Relaxed structures from a DFT study of an O vacancy near the interface of amorphous Al2O3 on amorphous In3GaZn2O8

They can include metastable forms and reference structures, such as a clean host or a free molecule. Learned potentials proposed many of the starting structures, and made any amorphous part.

A reaction's end (Al52Ga10H2In30O157Zn20, charge +2), relaxed in r2SCAN:
271
Lattice="11 0 0 0 11 0 0 0 26.1985" pbc="T T T"
O 0.378 10.171 0.22
O 5.415 7.117 0.297
O 7.495 9.38 0.262
In 8.28 3.356 0.542
In 2.624 3.793 0.641
Zn 3.493 0.427 0.822
O 9.322 5.099 0.904
Ga 5.784 5.331 0.959
Zn 6.716 10.94 1
In 3.486 7.551 1.056
O 1.363 7.705 1.064
O 6.062 3.187 1.185
In 9.338 9.085 1.185
O 3.92 5.242 1.392
In 0.159 6.014 1.429
Zn 0.072 2.501 1.644
O 3.261 9.741 1.753
O 3.308 2.102 1.95
O 9.231 2.167 1.875
Zn 1.338 9.771 1.985
O 1.079 4.046 2.236
O 9.487 7.422 2.408
O 5.738 0.112 2.588
O 0.866 0.849 2.554
Zn 8.509 5.676 2.645
O 6.586 5.762 2.626
O 8.789 10.504 2.608
In 5.35 2.169 2.844
O 3.941 7.318 3.103
Zn 4.156 5.242 3.399
Ga 10.303 0.142 3.467
Ga 2.332 1.579 3.508
O 0.618 6.545 3.593
O 0.215 9.472 3.6
In 4.279 9.495 3.61
Zn 8.879 2.733 3.683
O 7.162 1.955 3.987
O 9.476 4.53 3.995
Ga 10.211 7.72 4.143
O 4.772 3.604 4.203
O 6.17 8.911 4.175
O 3.469 0.377 4.331
In 0.688 4.482 4.316
Zn 2.35 7.154 4.296
In 7.253 10.697 4.274
In 6.478 6.896 4.575
O 10.063 1.471 4.659
O 2.695 5.321 4.805
O 1.764 2.641 4.89
O 8.575 7.15 5.033
O 2.953 8.739 5.233
Zn 1.183 9.527 5.368
In 6.313 2.889 5.677
O 6.894 5.01 5.666
O 8.821 10.16 5.655
O 10.877 8.115 5.895
O 6.292 0.489 6.028
Zn 4.267 0.516 6.095
In 8.991 4.996 6.081
In 3.135 3.965 6.239
O 5.163 6.932 6.24
O 0.14 4.885 6.292
In 9.21 1.021 6.547
Zn 1.188 1.632 6.535
O 4.487 2.406 6.595
O 8.143 2.944 6.754
In 8.902 8.407 6.904
O 1.128 10.691 6.862
Zn 0.413 6.593 7.085
In 3.906 8.246 7.146
Zn 5.89 5.508 7.311
O 10.622 2.079 7.509
O 4.283 10.294 7.636
O 9.391 6.421 7.675
O 2.125 2.875 7.751
O 1.807 7.772 7.878
O 7.162 8.729 8.021
In 6.435 10.75 8.034
O 4.184 4.747 8.059
Ga 0.937 9.48 8.214
O 8.368 0.553 8.434
In 3.998 2.548 8.697
O 10.186 9.125 8.781
O 5.949 1.719 8.905
In 7.785 2.78 8.867
O 6.834 4.831 8.902
In 0.37 3.038 9.132
Zn 8.638 5.604 9.27
O 4.385 8.018 9.259
O 9.431 3.859 9.748
Zn 2.276 7.503 9.835
O 1.805 9.655 9.843
In 3.94 10.109 9.873
O 3.245 1.087 9.996
In 4.811 5.218 10.04
In 6.564 8.163 9.957
In 9.236 0.087 10.25
O 6.065 10.216 10.223
Ga 10.161 8.046 10.342
O 10.836 1.35 10.395
O 1.804 3.753 10.418
O 8.507 7.194 10.436
O 0.533 6.905 10.648
Zn 1.478 0.438 10.654
O 4.617 3.259 10.706
Zn 5.938 1.654 10.916
O 7.932 1.692 10.91
O 3.196 6.299 11.066
O 6.023 6.462 11.173
O 9.851 9.502 11.534
Ga 2.986 2.744 11.552
In 9.229 2.963 11.883
In 1.412 5.309 11.882
O 3.729 9.506 11.994
Zn 7.876 6.365 12.162
O 2.092 1.284 12.309
In 4.489 7.453 12.298
O 10.799 4.051 12.504
O 5.284 1.211 12.669
O 7.973 4.531 12.697
O 6.257 8.558 12.654
Zn 5.528 10.331 12.715
O 2.876 4.062 12.842
O 9.996 1.385 13.297
Ga 9.919 8.932 13.306
O 8.7 7.533 13.527
Ga 0.82 1.421 13.581
In 2.449 9.441 13.619
O 0.614 8.345 13.753
O 3.389 7.52 14
O 0.945 5.627 14.109
Ga 5.869 1.978 14.2
Al 10.964 4.205 14.234
O 5.62 3.833 14.264
Al 7.41 4.162 14.31
Zn 3.793 4.437 14.372
O 7.674 2.385 14.502
O 1.296 10.917 14.539
In 7.132 8.519 14.561
O 6.346 10.461 14.645
O 0.931 2.834 14.745
O 9.378 9.896 14.823
Al 0.746 7.078 14.989
In 9.142 1.05 15.214
O 9.542 4.405 15.308
O 7.288 5.615 15.415
O 3.075 9.381 15.724
Al 3.632 7.622 15.83
O 5.226 1.535 15.936
O 4.029 5.752 15.878
O 10.204 7.232 15.902
O 5.616 7.658 15.919
Al 8.954 5.968 16.04
Al 1.804 10.511 16.215
Al 6.14 0.039 16.27
O 3.002 3.506 16.27
O 1.923 6.904 16.264
Al 9.744 8.94 16.309
Al 5.736 5.828 16.39
Al 1.237 2.618 16.497
O 8.065 8.413 16.627
O 10.403 2.009 16.718
Al 2.376 5.186 16.673
O 7.813 0.361 16.807
O 2.072 1.115 16.848
Al 4.523 2.846 16.934
O 0.28 9.71 16.905
O 0.675 4.307 17.035
Al 9.769 3.605 17.241
O 5.692 4.162 17.235
O 5.502 9.841 17.398
Al 6.51 8.25 17.473
O 8.883 5.188 17.657
O 8.015 2.888 17.771
O 3.866 7.727 17.863
O 6.572 6.39 17.964
Al 7.222 4.436 18.113
O 2.577 10.257 18.228
Al 7.891 1.243 18.326
Al 4.058 9.391 18.281
O 4.179 2.019 18.445
O 2.572 5.284 18.434
Al 0.818 9.619 18.625
Al 2.519 1.125 18.66
O 1.427 2.563 18.774
Al 2.689 6.948 18.924
Al 1.114 4.36 19.025
O 10.191 3.498 19.107
O 6.445 0.653 19.227
O 1.323 8.019 19.162
O 6.771 8.533 19.244
O 10.13 9.113 19.237
O 9.287 0.906 19.373
O 0.085 5.763 19.435
O 0.762 0.212 19.509
Al 10.856 1.868 19.461
Al 7.174 6.799 19.661
Al 9.43 5.062 19.767
Al 10.648 7.45 19.841
O 7.439 4.742 19.877
O 8.912 6.817 19.889
Al 5.013 1.595 19.955
O 4.471 9.382 20.103
Al 6.326 9.997 20.24
Al 9.443 10.363 20.235
O 3.261 0.934 20.41
O 3.385 6.783 20.554
O 1.891 4.271 20.896
O 5.912 6.424 20.908
O 5.841 2.867 21.02
O 7.92 10.2 21.039
O 0.416 1.91 21.246
Al 0.954 0.2 21.348
Al 4.763 7.776 21.273
O 5.442 0.373 21.421
Al 6.164 4.691 21.369
Al 3.74 10.514 21.372
O 9.789 4.673 21.522
O 0.048 7.462 21.582
O 2.075 9.824 21.594
Al 2.913 5.495 21.665
O 10.412 10.438 21.691
H 8.359 7.236 21.941
O 6.035 8.861 21.959
Al 1.328 3.112 22.081
Al 6.465 1.65 22.221
H 7.684 7.18 22.251
O 4.383 4.689 22.377
Al 1.596 8.086 22.368
Al 10.974 5.785 22.47
O 8.193 2.086 22.632
O 3.576 8.122 22.644
Al 7.498 9.528 22.602
Al 8.844 3.749 22.666
O 7.301 4.69 22.797
O 1.754 6.258 22.764
O 2.739 2.43 23.024
O 0.44 4.002 23.29
Al 10.488 10.102 23.398
O 7.039 0.055 23.529
O 0.959 0.395 23.496
Al 4.173 3.362 23.529
O 8.953 9.079 23.474
O 3.84 10.749 23.496
O 5.476 2.088 23.685
O 9.755 6.119 23.763
O 0.648 8.766 23.841
Al 2.548 0.921 23.935
Al 3.85 8.944 24.123
Al 8.332 1.176 24.206
Al 5.452 0.079 24.369
Al 7.874 5.344 24.413
Al 9.306 7.644 24.411
O 9.104 3.858 24.501
O 9.779 0.312 24.579
O 5.465 9.265 24.733
O 7.628 7.098 24.797
Al 10.91 3.976 24.966
O 4.129 3.447 25.296
Al 0.4 0.72 25.42
O 2.776 8.534 25.381
O 2.241 0.984 25.629
O 7.446 1.817 25.561
O 6.741 4.625 25.605
Al 5.729 2.601 25.687
Al 6.512 8.164 25.671
Al 0.957 8.552 25.655
O 0.03 2.408 25.829
O 1.06 4.943 25.906
O 10.214 7.92 25.861
O 5.177 0.789 25.967

A reaction's end (Al52Ga10H2In30O157Zn20, charge +2), relaxed in HSE06:
271
Lattice="11 0 0 0 11 0 0 0 26.1985" pbc="T T T"
O 0.305 10.068 0.214
O 7.623 9.562 0.285
In 8.224 3.557 0.37
O 5.495 7.233 0.438
In 2.589 3.768 0.678
Zn 3.597 0.369 0.797
O 9.287 5.119 1.032
Ga 5.74 5.377 1.049
In 3.49 7.548 1.057
O 1.365 7.682 1.053
In 9.425 9.028 1.087
Zn 7.528 0.391 1.198
O 6.035 3.29 1.181
O 3.873 5.269 1.387
In 0.144 5.993 1.418
Zn 10.972 2.381 1.646
O 9.043 2.127 1.65
O 3.273 9.713 1.773
O 3.302 2.072 1.921
Zn 1.342 9.762 1.962
O 1.002 3.94 2.252
O 6 0.179 2.43
O 9.519 7.442 2.385
O 0.857 0.792 2.591
O 8.889 10.498 2.557
Zn 8.489 5.713 2.728
O 6.556 5.787 2.702
In 5.386 2.127 2.779
O 3.92 7.289 3.114
Zn 4.138 5.194 3.41
Ga 2.357 1.548 3.485
Zn 8.874 2.7 3.531
Ga 10.328 0.052 3.571
O 0.607 6.484 3.583
O 0.259 9.417 3.625
In 4.248 9.432 3.617
O 7.179 1.978 3.995
O 9.45 4.475 4.004
O 4.778 3.539 4.145
Ga 10.232 7.698 4.116
O 6.131 8.943 4.211
In 7.232 10.712 4.237
O 3.574 0.372 4.272
In 0.666 4.419 4.306
Zn 2.341 7.091 4.293
O 10.037 1.493 4.608
In 6.457 6.923 4.6
O 2.684 5.256 4.817
O 1.779 2.579 4.892
O 8.566 7.151 4.98
O 2.94 8.693 5.231
Zn 1.185 9.472 5.406
In 6.306 2.928 5.627
O 8.866 10.191 5.567
O 6.883 5.025 5.673
O 10.853 8.082 5.886
O 6.363 0.504 6.04
Zn 4.341 0.521 6.061
In 8.981 4.961 6.063
O 5.152 6.933 6.249
In 3.096 3.915 6.259
O 0.127 4.864 6.267
In 9.149 1.068 6.499
Zn 1.172 1.593 6.542
O 4.511 2.414 6.594
O 8.106 2.965 6.766
In 8.908 8.408 6.841
O 1.147 10.657 6.876
Zn 0.382 6.569 7.082
In 3.892 8.247 7.13
Zn 5.864 5.486 7.31
O 10.595 2.077 7.472
O 9.357 6.402 7.635
O 4.324 10.279 7.601
O 2.125 2.823 7.772
O 1.79 7.756 7.87
O 7.191 8.736 7.953
In 6.452 10.751 8.034
O 4.165 4.716 8.069
Ga 0.931 9.463 8.232
O 8.374 0.562 8.421
In 4.01 2.516 8.694
O 10.184 9.109 8.775
O 5.957 1.709 8.943
In 7.77 2.782 8.865
O 6.812 4.828 8.915
In 0.347 2.997 9.12
Zn 8.631 5.591 9.247
O 4.391 7.998 9.213
O 9.419 3.839 9.746
Zn 2.235 7.503 9.83
In 6.553 8.113 9.844
O 1.833 9.626 9.839
In 3.967 10.073 9.849
O 3.293 1.033 9.965
In 4.776 5.223 10.033
In 9.244 0.108 10.237
O 6.082 10.138 10.188
O 10.885 1.289 10.332
Ga 10.122 8.056 10.341
O 1.742 3.78 10.415
O 8.48 7.187 10.415
Zn 1.542 0.43 10.649
O 4.57 3.27 10.704
O 0.492 6.918 10.664
Zn 5.928 1.683 10.941
O 7.95 1.703 10.919
O 3.171 6.316 11.056
O 5.982 6.495 11.138
O 9.818 9.512 11.53
Ga 2.936 2.829 11.555
In 9.191 3.002 11.909
In 1.362 5.338 11.876
O 3.719 9.508 12.005
Zn 7.827 6.422 12.169
O 2.098 1.347 12.292
In 4.461 7.46 12.288
O 10.789 4.036 12.52
O 5.347 1.189 12.693
O 7.949 4.572 12.712
O 6.206 8.516 12.745
Zn 5.521 10.305 12.742
O 2.857 4.138 12.841
O 10.022 1.415 13.31
Ga 9.915 8.956 13.31
O 8.684 7.578 13.534
Ga 0.845 1.448 13.585
In 2.463 9.427 13.648
O 0.612 8.378 13.776
O 3.395 7.53 14.016
O 0.899 5.661 14.078
Ga 5.893 1.958 14.232
Al 10.974 4.21 14.245
O 5.61 3.811 14.283
Al 7.386 4.175 14.315
Zn 3.786 4.414 14.394
O 7.692 2.405 14.494
O 1.358 10.946 14.535
In 7.123 8.531 14.595
O 6.337 10.465 14.697
O 0.956 2.851 14.766
O 9.41 9.934 14.83
Al 0.739 7.09 14.993
In 9.165 1.083 15.21
O 9.564 4.421 15.322
O 7.287 5.621 15.427
Al 3.624 7.611 15.844
O 3.067 9.37 15.768
O 4.036 5.755 15.9
O 10.196 7.255 15.899
O 5.256 1.548 15.974
Al 8.965 5.973 16.036
O 5.614 7.667 15.958
Al 1.802 10.518 16.221
Al 6.163 0.053 16.317
O 3.019 3.506 16.284
O 1.92 6.881 16.262
Al 9.755 8.964 16.306
Al 5.739 5.838 16.414
Al 1.241 2.611 16.526
O 8.068 8.457 16.624
O 10.405 2.031 16.719
Al 2.383 5.177 16.699
O 7.847 0.39 16.8
O 2.075 1.104 16.883
O 0.29 9.723 16.925
Al 4.543 2.863 16.962
O 0.687 4.305 17.05
Al 9.798 3.645 17.252
O 5.711 4.184 17.262
Al 6.531 8.244 17.481
O 5.521 9.856 17.468
O 8.054 2.94 17.743
O 8.903 5.229 17.657
O 3.857 7.717 17.897
O 6.602 6.409 17.976
Al 7.26 4.477 18.112
Al 7.956 1.306 18.288
Al 4.058 9.373 18.304
O 2.599 10.259 18.299
O 4.179 2.047 18.465
O 2.559 5.278 18.455
Al 2.536 1.127 18.698
Al 0.82 9.629 18.657
O 1.428 2.558 18.79
Al 2.654 6.942 18.931
Al 1.092 4.359 19.047
O 6.476 0.741 19.137
O 10.204 3.508 19.121
O 1.307 8.018 19.163
O 6.814 8.553 19.239
O 10.126 9.105 19.249
O 9.286 0.907 19.381
O 0.068 5.771 19.449
O 0.748 0.207 19.549
Al 10.862 1.87 19.497
Al 7.205 6.814 19.679
O 7.446 4.756 19.881
Al 9.439 5.051 19.863
Al 10.64 7.45 19.882
Al 5.028 1.619 19.969
O 8.91 6.816 20.01
Al 6.382 10.144 20.02
O 4.594 9.346 20.176
Al 9.438 10.356 20.236
O 3.337 0.915 20.415
O 3.361 6.785 20.557
O 1.852 4.29 20.904
O 5.896 6.437 20.862
O 5.853 2.867 21.003
O 7.874 10.131 20.996
Al 4.739 7.755 21.221
O 0.415 1.908 21.251
Al 6.143 4.678 21.317
Al 0.914 0.193 21.42
O 5.551 0.334 21.363
Al 3.773 10.506 21.419
O 2.075 9.829 21.547
O 9.825 4.663 21.574
O 0.096 7.458 21.601
Al 2.904 5.488 21.666
O 10.348 10.438 21.719
Al 1.331 3.095 22.079
Al 6.537 1.691 22.251
O 4.352 4.633 22.318
O 6.237 8.563 22.314
Al 1.63 8.128 22.357
Al 0.055 5.773 22.471
O 3.65 8.246 22.59
O 8.144 2.387 22.658
Al 7.608 9.665 22.656
O 7.159 4.899 22.832
O 1.823 6.316 22.782
O 2.732 2.37 22.998
Al 8.824 4.18 22.954
H 6.131 7.916 23.033
O 0.599 4.05 23.323
O 0.977 0.389 23.401
Al 10.463 10.068 23.426
O 3.919 10.752 23.405
O 7.108 0.184 23.476
Al 4.127 3.329 23.503
O 8.992 8.969 23.468
O 5.462 2.131 23.648
O 9.727 5.92 23.697
H 5.24 6.632 23.82
O 0.719 8.814 23.829
Al 2.582 0.843 23.889
Al 3.906 8.97 24.142
Al 8.553 1.61 24.231
Al 6.568 5.839 24.233
Al 5.539 0.19 24.393
Al 9.23 7.432 24.383
O 9.813 0.389 24.555
O 9.329 3.406 24.581
O 7.513 7.24 24.817
O 5.473 9.392 24.822
Al 0.07 3.834 24.971
O 4.035 3.465 25.266
O 2.813 8.438 25.35
Al 0.469 0.618 25.408
O 2.284 0.624 25.558
O 7.399 1.875 25.571
O 6.535 4.712 25.568
Al 0.978 8.464 25.61
Al 5.644 2.64 25.706
O 10.25 7.769 25.76
Al 6.537 8.382 25.831
O 5.075 0.928 25.897
O 0.38 2.324 25.89
O 1.043 4.922 25.956

A reaction's end (Al52Ga10H2In30O157Zn20, charge +2), relaxed in HSE06:
271
Lattice="11 0 0 0 11 0 0 0 26.1985" pbc="T T T"
O 0.391 10.173 0.222
O 5.418 7.175 0.31
O 7.49 9.366 0.252
In 8.285 3.378 0.502
In 2.688 3.776 0.653
Zn 3.484 0.411 0.806
O 9.401 5.067 0.933
Ga 5.829 5.401 0.965
O 1.369 7.638 0.986
In 3.481 7.581 1.041
Zn 6.657 10.842 1.045
O 6.096 3.15 1.147
In 9.315 9.057 1.188
O 3.977 5.225 1.385
In 0.218 5.956 1.432
Zn 0.069 2.488 1.622
O 9.219 2.192 1.845
O 3.251 9.735 1.767
O 3.331 2.078 1.954
Zn 1.332 9.827 1.98
O 1.12 4.01 2.242
O 9.515 7.418 2.403
O 5.716 0.104 2.624
O 0.866 0.852 2.573
Zn 8.553 5.665 2.644
O 6.624 5.784 2.635
O 8.797 10.474 2.62
In 5.398 2.168 2.814
O 3.924 7.313 3.073
Zn 4.167 5.212 3.392
Ga 10.303 0.118 3.481
Ga 2.349 1.568 3.517
O 0.634 6.514 3.578
O 0.234 9.464 3.6
In 4.264 9.472 3.624
Zn 8.889 2.699 3.667
O 7.17 1.926 3.998
O 9.491 4.499 4.007
Ga 10.237 7.704 4.129
O 4.815 3.574 4.17
O 6.161 8.907 4.173
In 0.7 4.459 4.313
Zn 2.369 7.112 4.293
In 7.25 10.683 4.304
O 3.427 0.328 4.361
In 6.512 6.901 4.586
O 10.05 1.439 4.67
O 2.719 5.279 4.811
O 1.772 2.627 4.897
O 8.593 7.15 5.021
O 2.958 8.697 5.237
Zn 1.203 9.514 5.376
In 6.314 2.888 5.66
O 6.913 5.001 5.664
O 8.809 10.166 5.686
O 10.883 8.104 5.878
Zn 4.289 0.513 6.097
O 6.304 0.488 6.051
In 9.004 4.971 6.072
O 5.185 6.93 6.23
In 3.103 3.949 6.277
O 0.152 4.886 6.271
Zn 1.177 1.62 6.548
In 9.2 1.024 6.567
O 4.493 2.417 6.593
O 8.121 2.931 6.767
In 8.921 8.392 6.89
O 1.123 10.676 6.873
Zn 0.404 6.591 7.079
In 3.916 8.227 7.133
Zn 5.889 5.487 7.3
O 10.607 2.119 7.487
O 4.316 10.262 7.625
O 9.379 6.393 7.655
O 2.128 2.846 7.782
O 1.813 7.759 7.871
O 7.185 8.728 7.99
In 6.454 10.741 8.044
O 4.178 4.733 8.059
Ga 0.94 9.463 8.218
O 8.373 0.559 8.47
In 4.008 2.518 8.697
O 10.198 9.077 8.759
O 5.956 1.711 8.937
In 7.771 2.783 8.872
O 6.82 4.825 8.908
In 0.345 3.007 9.148
O 4.4 7.983 9.222
Zn 8.631 5.591 9.264
O 9.411 3.838 9.767
Zn 2.232 7.505 9.835
O 1.826 9.628 9.835
In 6.551 8.119 9.879
In 3.96 10.066 9.851
O 3.292 1.032 9.964
In 4.77 5.235 10.025
O 6.072 10.148 10.212
In 9.222 0.129 10.3
O 10.88 1.287 10.341
Ga 10.124 8.057 10.341
O 1.74 3.793 10.427
O 8.483 7.186 10.429
Zn 1.54 0.432 10.647
O 4.562 3.278 10.697
O 0.494 6.923 10.676
Zn 5.908 1.684 10.937
O 7.929 1.718 10.946
O 3.167 6.315 11.056
O 5.984 6.481 11.148
O 9.81 9.51 11.535
Ga 2.934 2.837 11.563
In 9.173 3.014 11.931
In 1.357 5.347 11.892
O 3.713 9.498 12
Zn 7.824 6.422 12.181
O 2.087 1.357 12.289
In 4.46 7.45 12.292
O 10.775 4.046 12.529
O 5.324 1.191 12.687
O 7.938 4.578 12.734
O 6.207 8.515 12.735
Zn 5.521 10.306 12.719
O 2.855 4.146 12.846
O 10.007 1.413 13.316
Ga 9.904 8.954 13.317
O 8.676 7.577 13.545
Ga 0.833 1.448 13.584
In 2.452 9.418 13.637
O 0.599 8.373 13.776
O 3.387 7.514 14.009
O 0.889 5.662 14.086
Ga 5.883 1.95 14.225
O 5.597 3.803 14.288
Al 7.366 4.171 14.33
Al 10.96 4.215 14.256
Zn 3.778 4.421 14.4
O 7.681 2.403 14.501
O 1.348 10.941 14.521
In 7.111 8.533 14.597
O 6.353 10.48 14.672
O 0.946 2.855 14.76
O 9.393 9.93 14.835
Al 0.728 7.092 14.999
In 9.149 1.077 15.223
O 9.557 4.416 15.35
O 7.281 5.603 15.451
O 3.071 9.372 15.734
Al 3.623 7.613 15.839
O 4.029 5.755 15.904
O 10.188 7.246 15.911
O 5.617 7.653 15.949
O 5.24 1.538 15.964
Al 8.952 5.972 16.059
Al 1.811 10.519 16.208
Al 6.154 0.045 16.299
O 3.01 3.514 16.286
O 1.915 6.892 16.258
Al 9.742 8.957 16.306
Al 5.73 5.834 16.427
Al 1.237 2.628 16.517
O 8.061 8.439 16.631
O 10.404 2.032 16.721
Al 2.38 5.192 16.699
O 7.825 0.389 16.813
O 2.07 1.119 16.849
O 0.288 9.713 16.896
Al 4.531 2.853 16.951
O 0.685 4.321 17.045
Al 9.775 3.63 17.248
O 5.693 4.171 17.267
O 5.51 9.839 17.414
Al 6.518 8.247 17.488
O 8.89 5.215 17.684
O 8.028 2.916 17.777
O 3.854 7.726 17.87
O 6.584 6.393 17.991
Al 7.232 4.458 18.128
O 2.583 10.262 18.225
Al 7.899 1.272 18.327
Al 4.057 9.388 18.277
O 4.174 2.024 18.456
O 2.559 5.297 18.456
Al 0.824 9.618 18.615
Al 2.518 1.127 18.657
O 1.43 2.573 18.762
Al 2.686 6.957 18.945
Al 1.093 4.374 19.027
O 10.207 3.517 19.112
O 6.448 0.672 19.212
O 1.325 8.029 19.178
O 6.78 8.531 19.248
O 10.132 9.115 19.225
O 9.302 0.925 19.356
O 0.066 5.783 19.436
O 0.768 0.22 19.485
Al 10.866 1.882 19.451
Al 7.184 6.808 19.698
Al 9.425 5.076 19.793
O 7.45 4.742 19.893
Al 10.639 7.463 19.863
Al 5.016 1.593 19.955
O 8.904 6.829 19.991
O 4.477 9.378 20.099
Al 6.329 10.002 20.22
Al 9.455 10.382 20.211
O 3.261 0.93 20.411
O 3.406 6.78 20.563
O 1.883 4.284 20.896
O 5.934 6.419 20.937
O 5.856 2.857 21.023
O 7.924 10.249 21.003
O 0.44 1.912 21.233
Al 0.975 0.207 21.314
Al 4.787 7.774 21.273
O 5.451 0.358 21.404
Al 6.179 4.687 21.384
Al 3.743 10.507 21.364
O 9.807 4.654 21.53
O 0.078 7.461 21.585
O 2.078 9.828 21.585
Al 2.925 5.487 21.663
O 10.431 10.456 21.658
O 6.09 8.837 21.917
Al 1.329 3.122 22.077
Al 6.486 1.633 22.203
O 4.39 4.659 22.365
Al 1.613 8.088 22.355
Al 10.975 5.79 22.465
O 8.205 2.093 22.624
O 3.591 8.145 22.631
Al 7.512 9.555 22.555
Al 8.848 3.757 22.68
O 7.309 4.695 22.812
O 1.769 6.261 22.762
O 2.735 2.433 23.022
O 0.457 4.014 23.293
O 8.969 9.051 23.354
Al 10.502 10.092 23.355
O 7.057 0.051 23.501
O 0.957 0.389 23.497
Al 4.191 3.329 23.518
O 3.837 10.757 23.469
O 5.464 2.026 23.658
O 9.714 6.142 23.721
O 0.653 8.762 23.823
Al 2.545 0.921 23.922
Al 3.84 8.972 24.111
Al 8.346 1.169 24.183
Al 5.459 0.087 24.323
Al 7.916 5.396 24.397
Al 9.304 7.677 24.363
O 9.135 3.879 24.5
O 9.772 0.268 24.55
H 3.166 6.057 24.616
O 7.62 7.154 24.723
O 5.467 9.275 24.686
H 3.863 5.965 24.869
Al 10.939 3.929 24.968
O 4.177 3.391 25.289
Al 0.402 0.69 25.391
O 2.771 8.627 25.385
O 7.448 1.861 25.491
O 2.247 0.983 25.613
Al 6.506 8.18 25.625
Al 0.948 8.57 25.643
Al 5.726 2.508 25.703
O 6.849 4.753 25.681
O 0.006 2.36 25.808
O 10.186 7.982 25.818
O 1.108 4.858 25.912
O 5.2 0.73 25.959
